Relaxed structures from a DFT study of gaseous As(OEt)3; name: triethoxyarsine

They can include metastable forms and fragments. An ion may have rearranged or come apart. Learned potentials proposed many of the starting structures.

The neutral form of As(OEt)3 (1 As, 6 C, 15 H and 3 O atoms, singlet), relaxed in ωB97X-D3(BJ):
25
pbc="F F F"
As 0.964 -0.583 0.92
C 2.533 2.333 -1.372
C 2.123 1.687 -0.061
O 1.136 0.69 -0.319
H 2.971 1.585 -2.051
H 1.658 2.78 -1.87
H 3.277 3.126 -1.197
H 1.709 2.443 0.631
H 3.005 1.241 0.438
C -1.198 -2.919 -1.571
C -0.04 -2.027 -1.166
O -0.364 -1.389 0.071
H -2.118 -2.324 -1.682
H -0.985 -3.414 -2.532
H -1.378 -3.693 -0.809
H 0.153 -1.259 -1.935
H 0.886 -2.626 -1.058
C -2.446 0.17 2.138
C -1.209 0.947 1.723
O -0.017 0.249 2.113
H -2.482 -0.796 1.615
H -2.441 -0.016 3.223
H -3.356 0.741 1.888
H -1.204 1.126 0.636
H -1.176 1.929 2.225

The cation of As(OEt)3 (1 As, 6 C, 15 H and 3 O atoms, charge +1, doublet), relaxed in ωB97X-D3(BJ):
25
pbc="F F F"
As -0.002 -0.02 0.028
C 2.736 0.909 1.437
C 2.474 1.214 -0.022
O 1.558 0.242 -0.629
H 1.821 1.025 2.044
H 3.132 -0.109 1.566
H 3.478 1.619 1.833
H 3.383 1.117 -0.632
H 2.043 2.215 -0.171
C 0.016 -2.96 -1.264
C -0.41 -1.761 -2.083
O -0.941 -0.684 -1.241
H -0.815 -3.34 -0.652
H 0.343 -3.767 -1.937
H 0.872 -2.719 -0.609
H -1.25 -1.997 -2.75
H 0.418 -1.343 -2.675
C -2.714 0.852 1.51
C -2.102 1.732 0.441
O -0.652 1.534 0.334
H -2.634 -0.217 1.247
H -2.239 1.025 2.488
H -3.786 1.081 1.604
H -2.537 1.55 -0.552
H -2.192 2.799 0.686

The anion of As(OEt)3 (1 As, 6 C, 15 H and 3 O atoms, charge -1, doublet), relaxed in ωB97X-D3(BJ):
25
pbc="F F F"
As 0.322 0.251 -0.625
C 1.455 -1.344 2.693
C 1.695 -1.437 1.182
O 0.514 -1.465 0.466
H 2.405 -1.337 3.26
H 0.899 -0.421 2.926
H 0.848 -2.199 3.037
H 2.336 -0.568 0.883
H 2.312 -2.342 0.972
C -2.279 -2.471 -0.45
C -1.425 -1.765 -1.497
O -1.26 -0.4 -1.194
H -1.756 -2.444 0.517
H -2.457 -3.525 -0.735
H -3.255 -1.968 -0.347
H -0.453 -2.28 -1.58
H -1.924 -1.824 -2.488
C -0.074 3.989 -0.436
C 0.605 2.931 -1.311
O -0.238 1.867 -1.595
H -0.986 4.363 -0.931
H -0.372 3.542 0.526
H 0.597 4.846 -0.235
H 0.956 3.41 -2.253
H 1.534 2.592 -0.786
